Relaxed structures from a DFT study of the intrinsic stacking fault on (111) in a random zinc-blende InP0.75As0.25 alloy

They can include metastable forms and reference structures, such as a clean host or a free molecule. Learned potentials proposed many of the starting structures, and made any amorphous part.

The alloy (18 As, 72 In and 54 P atoms), relaxed in r2SCAN:
144
Lattice="12.6358 -7.2953 0 0 14.5906 0 0 -2.4318 20.6523" pbc="T T T"
In 4.203 -2.453 0.382
In 6.313 1.195 0.42
In 10.507 1.226 0.426
In 8.436 4.87 0.436
In 12.625 4.858 0.421
In 2.054 8.553 0.377
In 6.387 8.553 0.401
In 10.552 -6.127 0.459
In 8.371 -2.391 0.453
In 12.626 -2.37 0.473
In 2.094 1.133 0.452
In 4.285 4.833 0.456
P 10.555 -6.079 3.02
As 4.207 -2.408 3.016
P 8.436 -2.411 3.02
P 12.616 -2.433 3.03
P 2.089 1.208 3.015
P 6.32 1.211 2.979
P 10.513 1.218 2.993
P 4.24 4.83 3.014
P 8.439 4.864 3.003
P 12.607 4.888 2.996
As 2.07 8.508 2.999
As 6.36 8.5 3.029
In 4.212 2.401 3.818
In 8.41 2.432 3.799
In 2.117 6.013 3.83
In 8.495 -4.828 3.888
In 2.047 -1.194 3.9
In 6.364 -1.181 3.895
In 10.527 -1.198 3.867
In 0.006 2.437 3.866
In 12.571 2.476 3.864
In 6.334 6.015 3.902
In 10.519 6.094 3.872
In 4.21 9.718 3.915
P 8.448 -4.866 6.447
P 12.611 -4.873 6.44
P 10.507 -1.234 6.434
As 8.421 2.42 6.431
P 10.538 6.106 6.438
P 0.004 9.761 6.42
P 2.085 -1.225 6.464
P 6.324 -1.233 6.457
As 4.21 2.406 6.451
As 2.109 6.083 6.455
P 6.345 6.093 6.468
P 4.217 9.729 6.469
In 12.571 0.045 7.24
In 12.632 -7.286 7.309
In 6.336 -3.662 7.252
In 10.529 -3.652 7.311
In 4.21 -0.072 7.33
In 8.422 -0.053 7.339
In 2.053 3.61 7.34
In 10.563 3.685 7.261
In 4.266 7.319 7.331
In 8.443 7.305 7.31
In 2.111 10.941 7.294
In 6.317 3.695 7.362
As 6.329 -3.654 9.885
P 10.525 -3.667 9.877
P -0.001 0.024 9.875
P 4.204 -0.003 9.895
P 8.414 -0.013 9.902
As 12.628 0.008 9.865
P 2.112 3.625 9.895
P 6.304 3.65 9.919
As 10.522 3.662 9.885
P 4.236 7.286 9.893
P 8.431 7.303 9.883
P 2.12 10.962 9.858
In 12.633 -2.483 10.699
In 2.104 1.209 10.738
In 6.313 1.205 10.734
In 4.197 4.864 10.741
In 2.154 8.545 10.711
In 0.046 12.193 10.718
In 10.527 -6.084 10.758
In 4.184 -2.414 10.764
In 8.469 -2.419 10.785
In 10.482 1.2 10.804
In 8.384 4.901 10.764
In 6.331 8.464 10.782
P 10.513 -6.077 13.336
P 4.234 -2.429 13.332
As 12.611 -2.438 13.328
P 2.117 1.208 13.309
P 6.328 1.203 13.305
P 4.237 4.86 13.312
P 8.416 4.875 13.331
As 2.124 8.519 13.348
P 8.408 -2.428 13.355
P 10.479 1.218 13.372
P 6.34 8.501 13.353
As 0.002 12.178 13.35
In 4.225 0.001 14.137
In 2.151 3.629 14.141
In 6.329 3.629 14.126
In 6.318 -3.656 14.193
In 10.47 -3.672 14.22
In 8.399 -0.011 14.227
In 12.581 0.033 14.235
In -0.001 0.069 14.213
In 10.481 3.637 14.218
In 4.266 7.263 14.22
In 8.431 7.284 14.206
In 2.162 10.985 14.254
P 12.611 -7.302 16.78
P 6.32 -3.663 16.774
P 10.491 -3.644 16.786
As 4.221 -0.028 16.774
P 8.442 -0.018 16.802
P 12.61 0.02 16.804
P 10.547 3.644 16.792
As 2.076 3.665 16.77
As 6.364 3.65 16.764
P 4.221 7.326 16.788
P 8.434 7.302 16.776
P 2.106 10.937 16.814
In 10.523 -6.068 17.605
In 8.401 -2.443 17.649
In 12.558 -2.4 17.644
In 2.063 1.191 17.643
In 4.226 4.908 17.616
In 2.093 8.507 17.624
In 6.338 8.512 17.631
In 0.005 12.158 17.636
In 4.218 -2.499 17.668
In 6.366 1.189 17.687
In 10.519 1.228 17.661
In 8.497 4.899 17.662
As 10.511 -6.078 20.234
P 4.215 -2.454 20.228
P 8.413 -2.422 20.218
P 12.598 -2.405 20.211
P 6.362 1.191 20.246
P 10.524 1.218 20.231
P 12.632 4.836 20.21
As 4.228 4.878 20.23
P 8.457 4.856 20.225
P 2.085 8.533 20.189
P 6.321 8.532 20.198
As 2.109 1.195 20.265

The alloy (18 As, 72 In and 54 P atoms), relaxed in r2SCAN:
144
Lattice="12.6358 -7.2953 0 0 14.5906 0 2.106 1.2159 20.6523" pbc="T T T"
In 8.375 -2.395 0.444
In 6.308 1.194 0.416
In 10.508 1.23 0.424
In 8.438 4.866 0.437
In 12.623 4.855 0.425
In 2.058 8.556 0.378
In 6.384 8.554 0.405
In 4.204 12.141 0.389
In 12.624 -2.373 0.469
In 2.097 1.135 0.459
In 4.284 4.837 0.451
In 10.553 8.47 0.457
P 8.434 -2.415 3.014
P 12.613 -2.437 3.027
P 2.088 1.206 3.019
P 6.317 1.209 2.976
P 10.512 1.217 2.991
P 4.238 4.828 3.01
P 8.438 4.861 3.004
P 12.605 4.883 2.999
As 2.069 8.504 3.001
As 6.357 8.498 3.032
P 10.553 8.511 3.019
As 4.207 12.18 3.021
In 4.212 2.4 3.818
In 8.408 2.429 3.799
In 2.115 6.009 3.828
In 12.639 -4.861 3.867
In 6.365 -1.182 3.893
In 10.524 -1.199 3.864
In 12.571 2.472 3.867
In 6.332 6.012 3.901
In 10.519 6.094 3.871
In 4.208 9.715 3.919
In 8.494 9.762 3.89
In 2.045 13.395 3.9
P 12.61 -4.871 6.44
P 10.505 -1.23 6.431
As 8.424 2.423 6.431
P 12.644 2.466 6.423
P 10.543 6.11 6.437
P 6.326 -1.227 6.456
As 4.211 2.41 6.451
As 2.11 6.083 6.453
P 6.347 6.094 6.468
P 4.218 9.731 6.473
P 8.449 9.73 6.45
P 2.088 13.37 6.462
In 12.57 0.042 7.241
In 10.532 -3.645 7.311
In 4.211 -0.068 7.331
In 8.422 -0.049 7.342
In 2.051 3.609 7.339
In 10.567 3.688 7.258
In 4.267 7.317 7.331
In 8.445 7.307 7.307
In 12.638 7.308 7.311
In 2.114 10.947 7.294
In 6.336 10.936 7.251
In 6.319 3.695 7.362
P 10.531 -3.662 9.877
P 4.201 -0.002 9.898
P 8.409 -0.011 9.907
As 12.623 -0.002 9.866
P 2.108 3.617 9.894
P 6.301 3.642 9.918
As 10.525 3.661 9.88
P 4.233 7.28 9.892
P 8.434 7.3 9.879
P 12.645 7.32 9.878
As 6.324 10.946 9.884
P 2.12 10.971 9.858
In 12.641 -2.489 10.719
In 6.305 1.2 10.748
In 4.19 4.852 10.736
In 12.679 4.9 10.724
In 10.536 8.508 10.741
In 2.147 8.55 10.691
In 8.472 -2.42 10.783
In 2.109 1.21 10.761
In 10.48 1.2 10.801
In 8.382 4.893 10.754
In 6.331 8.47 10.762
In 4.181 12.185 10.778
P 2.124 1.211 13.338
P 6.315 1.196 13.322
P 4.226 4.839 13.305
P 8.412 4.861 13.318
As 2.115 8.53 13.322
P 6.343 8.509 13.329
P 10.531 8.514 13.315
P 8.416 -2.431 13.353
As 12.625 -2.448 13.354
P 10.475 1.219 13.368
As 12.634 4.887 13.359
P 4.228 12.175 13.35
In 6.324 3.629 14.13
In 4.26 7.257 14.145
In 8.444 7.283 14.143
In 10.471 -3.684 14.221
In 4.219 0.004 14.204
In 8.397 -0.013 14.22
In 12.583 0.039 14.221
In 2.159 3.621 14.211
In 10.477 3.637 14.224
In 12.638 7.368 14.229
In 6.318 10.941 14.183
In 2.155 10.983 14.259
P 10.525 -3.645 16.787
P 4.202 -0.012 16.779
P 8.421 -0.016 16.793
P 12.6 0.017 16.787
P 2.093 3.621 16.778
As 6.329 3.615 16.769
P 10.548 3.632 16.8
As 4.181 7.306 16.773
As 8.474 7.302 16.776
P 12.661 7.31 16.801
P 2.097 10.964 16.821
P 6.316 10.981 16.762
In 8.43 -2.435 17.634
In 12.633 -2.422 17.574
In 4.172 4.831 17.643
In 12.63 4.882 17.644
In 6.329 8.565 17.604
In 4.206 12.164 17.635
In 6.308 1.145 17.66
In 2.122 1.21 17.655
In 10.507 1.21 17.653
In 8.471 4.836 17.687
In 2.034 8.543 17.654
In 10.605 8.549 17.679
P 8.423 -2.412 20.201
As 12.619 -2.43 20.211
P 2.106 1.187 20.223
P 6.316 1.193 20.222
P 10.519 1.228 20.221
P 8.467 4.839 20.245
P 12.631 4.868 20.219
P 2.071 8.539 20.218
As 6.334 8.53 20.221
P 10.563 8.504 20.237
P 4.195 12.185 20.197
As 4.215 4.842 20.266

The alloy (18 As, 72 In and 54 P atoms), relaxed in r2SCAN:
144
Lattice="12.6358 -7.2953 0 0 14.5906 0 -2.106 1.2159 20.6517" pbc="T T T"
In 6.312 1.191 0.419
In 10.505 1.23 0.433
In 4.281 4.833 0.446
In 8.44 4.871 0.436
In 2.056 8.557 0.374
In 6.386 8.552 0.397
In -0.013 12.149 0.43
In 4.2 12.135 0.382
In 8.375 -2.39 0.456
In 2.096 1.138 0.454
In -0.01 4.922 0.469
In 10.55 8.47 0.462
P 10.556 -6.08 3.022
As 4.208 -2.413 3.016
P 8.438 -2.414 3.022
P 2.092 1.207 3.016
P 6.321 1.207 2.978
P 10.515 1.216 2.998
P 4.24 4.826 3.006
P -0.019 4.859 3.028
P 8.442 4.862 3.003
As 2.072 8.505 2.998
As 6.36 8.497 3.026
P -0.027 12.178 3.002
In 4.215 2.4 3.817
In 8.411 2.43 3.8
In 2.119 6.01 3.826
In 8.494 -4.831 3.89
In 6.365 -1.184 3.893
In 10.528 -1.2 3.87
In 0.007 2.435 3.867
In 6.334 6.012 3.897
In 10.522 6.094 3.871
In 4.211 9.715 3.917
In -0.062 9.768 3.871
In 2.049 13.396 3.899
P 8.443 -4.865 6.449
P 10.502 -1.231 6.438
P -0.027 2.425 6.441
As 4.211 2.41 6.449
As 8.422 2.422 6.431
P 10.54 6.111 6.436
P 0.003 9.764 6.427
P 6.32 -1.23 6.455
As 2.108 6.084 6.451
P 6.344 6.093 6.464
P 4.215 9.73 6.471
P 2.086 13.372 6.463
In -0.066 7.34 7.243
In 10.526 -3.65 7.309
In 4.21 -0.066 7.332
In 8.414 -0.051 7.342
In -0.002 0.013 7.312
In 2.053 3.61 7.338
In 10.561 3.692 7.262
In 4.265 7.317 7.329
In 8.442 7.303 7.307
In 2.111 10.948 7.294
In 6.332 10.933 7.254
In 6.319 3.695 7.36
P 10.524 -3.671 9.874
As 6.326 -3.649 9.887
P 0.004 0.024 9.879
P 4.206 0 9.899
P 8.4 -0.012 9.907
P 2.117 3.616 9.893
P 6.309 3.644 9.917
As 10.517 3.673 9.885
As -0.007 7.297 9.866
P 4.242 7.279 9.89
P 8.435 7.294 9.881
P 2.123 10.972 9.857
In 0.003 4.8 10.694
In 4.203 4.852 10.735
In 2.16 8.551 10.691
In 0.044 12.194 10.722
In 4.185 -2.404 10.775
In 8.471 -2.42 10.785
In 2.108 1.204 10.752
In 6.303 1.21 10.76
In 10.474 1.206 10.779
In 8.374 4.898 10.784
In 6.34 8.466 10.767
In 10.528 8.502 10.754
P 4.236 -2.412 13.346
P 2.123 1.201 13.326
P 6.308 1.215 13.338
P 10.465 1.227 13.341
As -0.015 4.837 13.322
P 4.247 4.839 13.305
As 2.136 8.529 13.322
P 6.357 8.503 13.334
P 10.515 8.506 13.331
P 8.414 -2.43 13.355
P 8.396 4.873 13.356
As -0.004 12.181 13.356
In -0.058 7.331 14.147
In 10.474 -3.685 14.218
In 4.218 0.004 14.208
In 8.393 -0.005 14.207
In -0.001 0.074 14.224
In 2.165 3.624 14.155
In 6.32 3.633 14.209
In 10.471 3.637 14.216
In 4.28 7.251 14.156
In 8.437 7.288 14.219
In 6.317 10.931 14.181
In 2.162 10.99 14.249
P 10.493 -3.678 16.784
P 6.321 -3.642 16.759
P -0.011 0.005 16.793
P 4.216 -0.011 16.785
P 8.389 0.007 16.776
As 2.126 3.617 16.787
P 6.343 3.629 16.789
P 10.503 3.66 16.791
As -0.047 7.322 16.775
As 4.266 7.294 16.786
P 8.453 7.291 16.793
P 2.114 10.992 16.809
In 4.239 -2.426 17.64
In 8.41 -2.422 17.59
In 6.301 1.209 17.647
In -0.051 4.835 17.618
In 2.116 8.561 17.601
In -0.024 12.167 17.615
In 2.105 1.146 17.668
In 10.444 1.252 17.663
In 4.271 4.831 17.696
In 8.418 4.872 17.654
In 10.535 8.503 17.663
In 6.4 8.55 17.66
P 4.218 -2.409 20.205
As 8.403 -2.428 20.222
P 2.106 1.191 20.228
P 6.31 1.227 20.217
P 10.488 1.245 20.223
As 0 4.842 20.247
P 8.419 4.865 20.226
As 2.12 8.527 20.22
P 6.355 8.506 20.224
P 10.526 8.481 20.229
P -0.026 12.184 20.183
P 4.259 4.837 20.252

The alloy (18 As, 72 In and 54 P atoms), relaxed in r2SCAN:
144
Lattice="12.6358 -7.2953 0 0 14.5906 0 2.106 1.2159 20.6523" pbc="T T T"
In 6.316 1.197 0.418
In 10.518 1.228 0.422
In 8.435 4.863 0.43
In 12.62 4.851 0.436
In 2.068 8.561 0.384
In 6.378 8.553 0.402
In 4.206 12.149 0.385
In 8.37 -2.395 0.455
In 12.625 -2.369 0.459
In 2.096 1.133 0.451
In 4.294 4.839 0.456
In 10.531 8.46 0.46
P 8.435 -2.413 3.022
P 12.614 -2.435 3.02
P 2.09 1.206 3.014
P 6.322 1.212 2.977
P 10.519 1.216 2.991
P 4.244 4.831 3.013
P 8.439 4.86 2.998
P 12.607 4.882 3.008
As 2.075 8.508 3.005
As 6.357 8.499 3.029
P 10.546 8.506 3.021
As 4.21 12.186 3.018
In 4.214 2.4 3.815
In 8.415 2.429 3.796
In 2.116 6.01 3.825
In 12.637 -4.862 3.856
In 6.366 -1.178 3.898
In 10.528 -1.199 3.866
In 12.574 2.471 3.873
In 6.337 6.014 3.901
In 10.516 6.091 3.875
In 4.212 9.722 3.919
In 8.491 9.761 3.893
In 2.047 13.397 3.902
P 12.605 -4.875 6.432
P 10.505 -1.234 6.434
As 4.208 2.408 6.448
As 8.424 2.42 6.428
P 12.642 2.463 6.43
P 10.535 6.106 6.44
P 6.323 -1.227 6.459
As 2.107 6.081 6.451
P 6.344 6.093 6.467
P 4.216 9.734 6.472
P 8.442 9.725 6.453
P 2.086 13.371 6.465
In 12.57 0.04 7.247
In 10.527 -3.652 7.308
In 4.211 -0.066 7.335
In 8.422 -0.05 7.341
In 2.047 3.606 7.333
In 10.564 3.685 7.264
In 4.265 7.32 7.325
In 8.439 7.304 7.314
In 12.63 7.305 7.307
In 2.112 10.948 7.296
In 6.333 10.936 7.256
In 6.319 3.693 7.356
P 10.526 -3.673 9.875
P 4.209 0.007 9.902
P 8.417 -0.007 9.906
As 12.633 -0.005 9.872
P 2.11 3.614 9.889
P 6.308 3.647 9.912
As 10.524 3.661 9.887
P 4.239 7.286 9.886
P 8.425 7.299 9.888
P 12.636 7.318 9.873
P 2.128 10.976 9.861
As 6.327 10.951 9.889
In 12.637 -2.501 10.704
In 2.102 1.203 10.745
In 6.318 1.211 10.743
In 4.194 4.857 10.714
In 12.681 4.898 10.717
In 10.526 8.498 10.747
In 2.158 8.553 10.687
In 8.476 -2.415 10.776
In 10.49 1.199 10.799
In 8.381 4.893 10.763
In 6.328 8.479 10.771
In 4.188 12.195 10.776
As 12.611 -2.466 13.329
P 8.416 -2.428 13.338
P 2.11 1.199 13.312
P 6.327 1.215 13.312
P 4.235 4.842 13.272
P 8.409 4.86 13.325
As 12.636 4.884 13.344
As 2.126 8.533 13.312
P 6.336 8.52 13.335
P 10.514 8.504 13.318
P 4.232 12.184 13.342
P 10.486 1.217 13.36
In 4.213 2.422 14.117
In 2.159 6.043 14.138
In 6.312 6.078 14.125
In 12.633 -4.946 14.208
In 6.328 -1.2 14.186
In 10.477 -1.195 14.219
In 8.399 2.445 14.206
In 12.585 2.406 14.229
In 10.468 6.103 14.209
In 8.439 9.737 14.182
In 4.265 9.771 14.209
In 2.157 13.397 14.232
P 12.609 -4.907 16.778
P 6.329 -1.221 16.765
P 10.505 -1.205 16.781
As 4.204 2.393 16.756
P 8.446 2.419 16.783
P 12.617 2.443 16.799
As 2.086 6.095 16.765
As 6.347 6.085 16.753
P 10.534 6.079 16.784
P 4.212 9.775 16.777
P 8.449 9.75 16.757
P 2.099 13.368 16.797
In 12.575 -2.473 17.591
In 8.423 -2.427 17.628
In 6.366 1.188 17.65
In 12.631 4.867 17.637
In 10.512 8.496 17.646
In 2.105 8.576 17.644
In 6.329 8.577 17.582
In 4.217 12.193 17.633
In 2.053 1.182 17.674
In 10.538 1.207 17.655
In 8.477 4.832 17.662
In 4.214 4.857 17.655
P 8.421 -2.41 20.201
As 12.61 -2.438 20.229
P 2.091 1.184 20.242
P 6.325 1.202 20.22
P 10.526 1.226 20.228
P 8.468 4.836 20.233
P 12.633 4.865 20.22
P 2.086 8.547 20.215
As 6.334 8.528 20.21
P 10.544 8.495 20.218
P 4.194 12.192 20.202
As 4.224 4.845 20.279

The alloy (18 As, 72 In and 54 P atoms), relaxed in r2SCAN:
144
Lattice="12.6358 -7.2953 0 0 14.5906 0 -2.106 1.2159 20.652" pbc="T T T"
In 6.313 1.19 0.412
In 10.523 1.216 0.436
In 4.272 4.841 0.449
In 8.44 4.869 0.428
In 2.065 8.557 0.373
In 6.378 8.559 0.401
In -0.008 12.15 0.438
In 4.197 12.146 0.378
In 8.378 -2.394 0.464
In 2.083 1.143 0.457
In -0.006 4.916 0.467
In 10.542 8.467 0.46
P 10.55 -6.081 3.021
As 4.206 -2.405 3.013
P 8.437 -2.414 3.028
P 2.085 1.21 3.017
P 6.321 1.208 2.973
P 10.521 1.212 3
P 4.233 4.831 3.007
P -0.019 4.857 3.025
P 8.441 4.862 2.998
As 2.073 8.507 2.997
As 6.354 8.501 3.028
P -0.026 12.18 3.009
In 4.213 2.401 3.811
In 8.414 2.428 3.793
In 2.114 6.013 3.83
In 8.491 -4.832 3.893
In 6.364 -1.181 3.896
In 10.531 -1.202 3.873
In 0.001 2.435 3.867
In 6.333 6.013 3.892
In 10.518 6.093 3.874
In 4.208 9.722 3.917
In -0.059 9.768 3.874
In 2.049 13.399 3.903
P 10.51 -1.235 6.439
P -0.027 2.421 6.44
As 4.213 2.408 6.444
As 8.427 2.42 6.425
P 10.539 6.107 6.44
P 0.009 9.759 6.43
P 8.445 -4.867 6.452
P 6.325 -1.228 6.457
As 2.11 6.082 6.454
P 6.346 6.093 6.46
P 4.218 9.733 6.47
P 2.09 13.371 6.467
In 6.335 -3.656 7.255
In 10.528 -3.653 7.311
In 4.213 -0.065 7.334
In 8.423 -0.052 7.34
In -0.002 0.01 7.31
In 2.052 3.606 7.335
In 10.566 3.686 7.264
In -0.062 7.337 7.251
In 4.268 7.32 7.324
In 8.441 7.302 7.31
In 2.114 10.947 7.297
In 6.323 3.694 7.352
P 10.522 -3.673 9.876
As 6.323 -3.642 9.888
P -0.002 0.024 9.876
P 4.205 0.008 9.901
P 8.41 -0.009 9.906
P 2.111 3.614 9.891
P 6.305 3.648 9.908
As 10.518 3.664 9.888
As -0.005 7.292 9.877
P 4.236 7.285 9.885
P 8.422 7.297 9.884
P 2.122 10.974 9.862
In 6.313 1.214 10.741
In 0 4.794 10.701
In 4.196 4.857 10.715
In 10.522 8.498 10.746
In 2.158 8.552 10.695
In 0.041 12.195 10.717
In 4.184 -2.397 10.772
In 8.471 -2.417 10.779
In 2.1 1.204 10.751
In 10.483 1.199 10.794
In 8.375 4.895 10.768
In 6.327 8.475 10.767
P 4.232 -2.407 13.336
P 8.416 -2.432 13.341
P 2.113 1.202 13.32
P 6.325 1.22 13.309
As -0.021 4.828 13.324
P 4.245 4.842 13.273
P 8.401 4.863 13.331
As 2.134 8.531 13.322
P 6.339 8.513 13.329
P 10.511 8.504 13.316
As 0 12.184 13.343
P 10.481 1.218 13.354
In 4.216 2.428 14.13
In 2.166 6.033 14.135
In 8.433 -4.862 14.185
In 2.162 -1.193 14.234
In 6.325 -1.195 14.173
In 10.482 -1.195 14.211
In -0.007 2.349 14.209
In 8.397 2.446 14.205
In 6.309 6.083 14.151
In 10.463 6.104 14.205
In -0.054 9.703 14.214
In 4.282 9.773 14.208
P 6.326 -1.213 16.748
P 8.437 -4.855 16.76
P 10.51 -1.208 16.773
P -0.036 2.387 16.778
As 4.211 2.402 16.772
P 8.442 2.422 16.783
As 2.098 6.077 16.76
As 6.34 6.094 16.787
P 10.522 6.082 16.777
P -0.025 9.739 16.78
P 4.242 9.778 16.776
P 2.107 13.368 16.799
In 4.23 -2.397 17.637
In 8.417 -2.431 17.584
In 10.533 1.205 17.644
In -0.058 4.821 17.594
In 2.116 8.577 17.57
In -0.012 12.168 17.608
In 2.051 1.188 17.665
In 6.372 1.183 17.659
In 8.473 4.831 17.673
In 4.218 4.857 17.709
In 10.502 8.495 17.652
In 6.335 8.578 17.658
P 4.215 -2.401 20.208
As 8.403 -2.431 20.224
P 2.094 1.205 20.23
P 6.322 1.222 20.23
P 10.508 1.235 20.215
As 0 4.84 20.234
P 8.429 4.855 20.245
As 2.124 8.53 20.201
P 6.341 8.508 20.227
P 10.516 8.479 20.227
P -0.023 12.186 20.185
P 4.249 4.841 20.265

The alloy (18 As, 72 In and 54 P atoms), relaxed in r2SCAN:
144
Lattice="12.6358 -7.2953 0 0 14.5906 0 0 -2.4318 20.652" pbc="T T T"
In 4.202 -2.431 0.385
In 2.09 1.143 0.449
In 6.314 1.2 0.416
In 10.513 1.218 0.425
In 8.435 4.858 0.438
In 12.623 4.863 0.432
In 2.055 8.556 0.366
In 6.389 8.554 0.392
In 10.547 -6.13 0.455
In 8.375 -2.387 0.465
In 12.625 -2.38 0.477
In 4.287 4.824 0.459
P 10.551 -6.083 3.017
As 4.208 -2.4 3.018
P 8.438 -2.412 3.029
P 12.616 -2.439 3.032
P 2.087 1.208 3.012
P 6.321 1.211 2.975
P 10.518 1.213 2.993
P 4.24 4.822 3.015
P 8.438 4.857 3.004
P 12.606 4.887 3.005
As 2.07 8.507 2.992
As 6.36 8.499 3.023
In 4.212 2.395 3.82
In 8.414 2.426 3.799
In 2.118 6.012 3.825
In 8.493 -4.832 3.891
In 2.046 -1.191 3.902
In 6.366 -1.178 3.898
In 10.53 -1.199 3.873
In 0.002 2.431 3.866
In 12.574 2.473 3.868
In 6.334 6.014 3.897
In 10.516 6.092 3.874
In 4.21 9.721 3.907
P 12.608 -4.872 6.439
P 10.509 -1.231 6.439
As 8.424 2.423 6.43
P 10.536 6.108 6.44
P 0.007 9.763 6.426
P 8.445 -4.864 6.45
P 2.087 -1.216 6.466
P 6.325 -1.224 6.459
As 4.209 2.409 6.451
As 2.109 6.085 6.451
P 6.344 6.096 6.464
P 4.218 9.736 6.463
In 12.573 0.045 7.247
In 12.631 -7.284 7.31
In 6.334 -3.653 7.251
In 10.527 -3.651 7.31
In 4.211 -0.066 7.337
In 8.424 -0.049 7.342
In 2.05 3.61 7.337
In 10.565 3.687 7.264
In 4.266 7.324 7.323
In 8.441 7.305 7.312
In 2.115 10.949 7.293
In 6.319 3.697 7.356
P 12.632 -7.276 9.875
P 10.523 -3.676 9.876
As 6.327 -3.643 9.885
P 4.207 0.003 9.903
P 8.417 -0.012 9.906
As 12.633 -0.004 9.872
P 2.11 3.613 9.893
P 6.303 3.645 9.913
As 10.52 3.656 9.888
P 4.237 7.285 9.884
P 8.423 7.295 9.886
P 2.128 10.971 9.858
In 10.522 -6.095 10.749
In 12.635 -2.499 10.699
In 2.099 1.2 10.745
In 6.318 1.208 10.739
In 4.194 4.859 10.721
In 2.159 8.551 10.693
In 0.044 12.188 10.71
In 4.189 -2.401 10.776
In 8.474 -2.418 10.779
In 10.488 1.194 10.802
In 8.377 4.89 10.764
In 6.326 8.476 10.766
P 10.509 -6.084 13.32
As 12.609 -2.457 13.323
P 4.236 -2.411 13.343
P 8.417 -2.426 13.342
P 2.111 1.2 13.312
P 6.332 1.212 13.306
P 4.237 4.851 13.28
P 8.404 4.86 13.325
As 2.131 8.533 13.32
P 6.333 8.521 13.328
As 0.002 12.177 13.336
P 10.486 1.212 13.364
In 4.221 2.423 14.102
In 2.154 6.043 14.148
In 6.316 6.088 14.137
In 8.427 -4.852 14.181
In 12.631 -4.935 14.197
In 2.159 -1.199 14.224
In 6.328 -1.2 14.19
In 10.478 -1.199 14.237
In 8.401 2.444 14.205
In 12.584 2.405 14.224
In 10.47 6.099 14.196
In 4.272 9.77 14.22
As 4.22 2.387 16.736
P 12.604 -4.893 16.764
P 8.428 -4.839 16.754
P 2.101 -1.234 16.788
P 6.33 -1.223 16.771
P 10.505 -1.212 16.804
P 8.449 2.418 16.782
P 12.612 2.441 16.792
As 2.075 6.094 16.777
As 6.354 6.104 16.769
P 10.536 6.074 16.767
P 4.223 9.774 16.791
In 10.501 -6.093 17.594
In 12.572 -2.477 17.641
In 4.219 -2.398 17.646
In 8.417 -2.434 17.643
In 2.053 1.184 17.618
In 4.219 4.852 17.626
In 12.629 4.865 17.629
In 2.104 8.585 17.634
In 6.33 8.586 17.65
In 6.375 1.184 17.655
In 10.538 1.207 17.663
In 8.483 4.83 17.659
As 10.505 -6.08 20.231
P 4.212 -2.432 20.216
P 8.415 -2.422 20.22
P 12.602 -2.419 20.212
P 6.363 1.19 20.228
P 10.529 1.212 20.237
P 8.455 4.842 20.227
P 12.629 4.837 20.21
As 4.229 4.868 20.243
P 2.087 8.549 20.203
P 6.319 8.546 20.217
As 2.108 1.2 20.251
